Relaxed point defects in V2Te2O9 (Fdd2)

Each is one defect in a periodic cell, named by the atoms that it adds and removes. Nearby atoms may have rearranged, and its site needn't be the most stable one. Unless it was free, the lattice is the bulk crystal's, which may come from another functional.

Pb in place of one Te atom (O72PbTe15V16, charge -2), loosely relaxed in r2SCAN:
104
Lattice="6.8204 0 7.1912 10.2306 0 -3.5956 3.4102 14.123 0" pbc="T T T"
O 11.689 10.118 -3.074
O 10.219 0.054 -2.821
O 11.223 12.794 -2.842
O 10.125 5.65 -2.41
O 10.273 2.825 -2.252
Te 9.001 1.448 -2.224
O 13.621 11.475 -2.161
V 12.379 2.653 -1.94
V 11.577 11.583 -1.821
O 7.013 3.034 -1.254
O 9.969 11.121 -1.284
O 12.002 7.154 -0.979
O 9.524 8.444 -1.047
O 7.576 5.69 -0.939
O 5.105 7.045 -0.843
O 11.802 1.54 -0.454
O 12.16 4.21 -0.443
Te 13.172 8.418 -0.405
O 5.107 9.807 -0.382
O 4.944 1.535 -0.268
O 5.102 4.346 -0.279
Te 6.349 8.405 -0.329
O 11.898 9.841 -0.333
O 5.278 12.591 -0.322
O 12.078 12.603 -0.334
Te 3.805 5.696 -0.243
V 13.879 4.463 -0.104
Pb 10.438 5.785 -0.12
V 7.115 4.474 0.046
V 9.913 9.64 -0.02
V 3.067 9.657 -0.039
O 2.03 4.05 0.422
O 8.3 10.142 0.521
O 8.688 3.89 0.572
O 15.165 10.17 0.573
O 2.396 1.363 0.671
O 7.812 12.807 0.806
O 14.623 12.822 0.83
O 17.027 14.112 0.775
O 9.269 1.251 0.888
O 10.214 14.116 0.885
Te 12.372 1.367 1.32
O 13.675 2.706 1.33
O 13.54 5.49 1.447
O 3.618 8.727 1.441
Te 11.489 12.811 1.436
Te 4.644 12.863 1.417
Te 5.493 1.314 1.515
O 6.796 2.649 1.516
O 6.689 5.448 1.54
O 10.313 8.564 1.47
O 10.233 11.41 1.452
O 17.075 11.47 1.493
V 15.767 2.561 1.647
V 8.844 2.498 1.845
V 8.196 11.569 1.785
V 15.033 11.596 1.812
O 3.809 2.948 2.165
O 6.604 11.095 2.346
O 10.425 3.061 2.365
O 13.444 11.065 2.356
O 4.142 5.667 2.501
O 15.347 7.068 2.623
O 6.095 8.431 2.616
O 12.931 8.39 2.583
O 10.93 5.74 2.682
O 8.462 7.026 2.808
O 15.166 1.612 3.231
O 15.396 4.303 3.158
Te 14.136 5.686 3.199
O 8.502 4.332 3.339
Te 9.762 8.348 3.263
Te 16.626 8.36 3.276
O 15.359 9.739 3.308
O 8.524 9.758 3.266
O 8.721 12.55 3.296
O 15.508 12.567 3.33
O 8.349 1.548 3.354
Te 7.165 5.636 3.365
V 17.375 4.593 3.546
V 6.509 9.643 3.61
V 13.322 9.606 3.583
V 10.541 4.492 3.655
O 5.408 3.935 4.029
O 11.724 10.113 4.123
O 12.141 3.966 4.152
O 5.823 1.227 4.33
O 11.259 12.778 4.349
O 12.632 1.278 4.433
O 10.205 0 4.511
Te 8.099 12.862 5.034
Te 8.914 1.338 5.131
O 10.214 2.687 5.106
O 13.776 8.586 5.094
O 6.99 8.651 5.119
O 13.647 11.409 5.084
Te 14.891 12.815 5.083
O 10.096 5.478 5.161
V 12.245 2.511 5.415
V 11.613 11.563 5.363
O 7.122 2.944 5.826
O 7.519 5.641 5.915
O 9.994 11.123 5.906
O 9.53 8.438 6.138

Pb in place of one Te atom (O72PbTe15V16), loosely relaxed in r2SCAN:
104
Lattice="6.8204 0 7.1912 10.2306 0 -3.5956 3.4102 14.123 0" pbc="T T T"
O 11.61 10.123 -3.044
O 11.253 12.812 -2.723
O 13.695 14.065 -2.71
Te 9.05 1.327 -2.242
O 10.342 2.679 -2.186
O 9.975 5.436 -2.052
O 13.558 8.495 -2.066
O 13.582 11.326 -2.073
V 11.561 11.54 -1.759
O 7.047 3.208 -1.347
O 9.929 11.145 -1.224
O 7.437 5.86 -0.992
O 9.348 8.49 -0.998
O 5.035 7.084 -0.882
O 12.13 1.258 -0.663
O 11.682 7.047 -0.607
O 5.074 1.576 -0.407
O 5.084 4.409 -0.383
Te 3.749 5.74 -0.398
O 12.135 3.865 -0.263
Te 13.008 8.331 -0.253
Te 6.306 8.405 -0.296
O 11.799 9.77 -0.305
O 5.004 9.744 -0.241
O 12.153 12.487 -0.234
V 14.025 4.373 -0.136
V 7.085 4.602 -0.05
O 5.319 12.448 -0.133
Pb 10.667 5.294 -0.022
V 9.78 9.662 0.022
V 2.989 9.581 0.061
O 2.472 1.458 0.368
O 1.958 4.111 0.529
O 8.82 4.184 0.472
O 9.373 1.464 0.551
O 8.199 10.222 0.58
O 15.073 10.205 0.606
O 6.93 0.036 0.802
O 7.839 12.937 0.994
O 14.664 12.888 0.979
O 17.166 14.061 0.96
Te 12.516 1.351 1.18
O 13.876 2.645 1.244
O 6.938 2.744 1.33
Te 5.64 1.358 1.374
O 13.498 5.415 1.384
O 6.635 5.489 1.515
O 10.248 8.648 1.518
O 17.137 8.635 1.517
O 10.186 11.443 1.5
Te 11.503 12.769 1.492
V 2.183 2.547 1.553
O 17.038 11.404 1.598
Te 4.643 12.689 1.591
V 8.9 2.545 1.666
V 8.17 11.624 1.898
V 15.003 11.602 1.913
O 3.827 2.991 2.056
O 10.467 3.114 2.222
O 10.803 5.664 2.269
O 13.37 11.131 2.407
O 6.548 11.16 2.419
O 3.991 5.636 2.451
O 15.255 7.09 2.564
O 12.806 8.44 2.614
O 5.99 8.477 2.599
O 8.447 7.043 2.715
O 8.564 1.454 3.086
Te 14.071 5.692 3.134
O 15.351 1.534 3.158
O 8.5 4.303 3.248
O 15.383 4.356 3.163
Te 7.204 5.663 3.308
Te 9.686 8.403 3.28
Te 16.523 8.37 3.265
O 15.251 9.748 3.298
O 8.421 9.774 3.297
O 8.751 12.461 3.45
V 10.535 4.509 3.483
O 15.513 12.506 3.466
V 13.218 9.647 3.623
V 6.405 9.659 3.631
V 17.333 4.633 3.683
O 5.473 4.022 3.955
O 12.143 4.094 4.003
O 11.635 10.18 4.181
O 6.103 1.362 4.281
O 12.727 1.448 4.262
O 10.277 0.033 4.593
O 11.236 12.876 4.583
O 10.276 2.763 4.921
Te 8.976 1.383 4.959
O 10.095 5.557 4.952
O 13.673 8.635 5.119
O 13.592 11.405 5.156
Te 8.144 12.71 5.208
Te 14.883 12.753 5.206
V 5.633 2.562 5.275
V 12.298 2.614 5.293
V 11.569 11.578 5.497
O 7.144 3.161 5.873
O 9.95 11.104 6.009
O 9.444 8.419 6.179
O 7.491 5.892 6.303

Pb in place of one Te atom (O72PbTe15V16, charge -1, atomic moments summing to 0.9 μB), loosely relaxed in r2SCAN:
104
Lattice="6.8204 0 7.1912 10.2306 0 -3.5956 3.4102 14.123 0" pbc="T T T"
O 11.64 10.166 -3.052
O 13.7 14.11 -2.751
O 11.269 12.854 -2.721
Te 9.039 1.359 -2.256
O 10.318 2.725 -2.227
O 9.986 5.474 -2.16
O 13.655 8.581 -2.137
O 13.615 11.38 -2.096
V 11.586 11.578 -1.765
O 7.014 3.162 -1.299
O 9.958 11.164 -1.232
O 9.405 8.509 -1.06
O 7.418 5.826 -0.957
O 4.991 7.063 -0.872
O 11.826 7.112 -0.822
O 12.023 1.345 -0.605
O 5.056 1.528 -0.358
O 12.146 3.994 -0.357
O 5.044 4.366 -0.305
Te 3.719 5.695 -0.278
Te 6.28 8.36 -0.348
Te 13.085 8.382 -0.335
O 5.025 9.757 -0.326
O 11.837 9.805 -0.318
O 5.333 12.484 -0.189
O 12.165 12.525 -0.241
V 13.953 4.399 -0.111
V 7.053 4.564 -0.007
Pb 10.613 5.481 0.002
V 3.001 9.629 -0.001
V 9.836 9.65 -0.004
O 2.455 1.44 0.452
O 1.985 4.111 0.478
O 8.717 4.104 0.511
O 9.353 1.458 0.626
O 8.258 10.213 0.561
O 15.11 10.228 0.584
O 6.92 0.013 0.859
O 7.864 12.9 0.948
O 17.151 14.078 0.859
O 14.692 12.899 0.967
Te 12.471 1.324 1.211
O 13.808 2.643 1.259
Te 5.607 1.327 1.428
O 6.887 2.708 1.414
O 13.46 5.409 1.435
O 6.596 5.472 1.546
O 10.241 8.574 1.473
O 17.114 8.604 1.481
O 10.236 11.419 1.504
Te 4.666 12.747 1.536
Te 11.529 12.774 1.502
V 2.178 2.593 1.578
O 17.076 11.413 1.575
V 8.891 2.562 1.721
V 8.205 11.599 1.866
V 15.038 11.608 1.895
O 3.833 2.986 2.073
O 10.449 3.185 2.258
O 13.416 11.135 2.401
O 6.58 11.159 2.394
O 4.033 5.674 2.519
O 12.833 8.463 2.541
O 10.851 5.797 2.605
O 15.231 7.06 2.6
O 5.992 8.496 2.563
O 8.399 7.038 2.738
O 8.548 1.468 3.156
O 15.298 1.531 3.158
O 15.358 4.316 3.158
Te 14.046 5.653 3.187
Te 16.537 8.323 3.238
O 8.471 4.311 3.291
Te 7.152 5.639 3.339
Te 9.688 8.345 3.251
O 8.445 9.749 3.275
O 15.279 9.719 3.289
O 8.782 12.465 3.416
O 15.554 12.497 3.452
V 10.512 4.529 3.605
V 17.316 4.626 3.645
V 13.257 9.626 3.59
V 6.434 9.658 3.602
O 5.436 3.99 3.978
O 12.125 4.069 4.107
O 11.678 10.173 4.153
O 6.037 1.316 4.272
O 12.702 1.408 4.302
O 11.286 12.846 4.511
O 13.689 14.117 4.579
Te 8.971 1.329 5.003
O 10.258 2.701 5.004
O 10.001 5.474 5.118
O 13.668 8.561 5.067
V 5.609 2.551 5.25
O 13.639 11.375 5.152
Te 14.913 12.747 5.194
Te 8.152 12.752 5.157
V 12.27 2.567 5.343
V 11.608 11.563 5.453
O 7.131 3.094 5.845
O 9.968 11.139 5.965
O 9.425 8.47 6.128
O 7.453 5.852 6.202
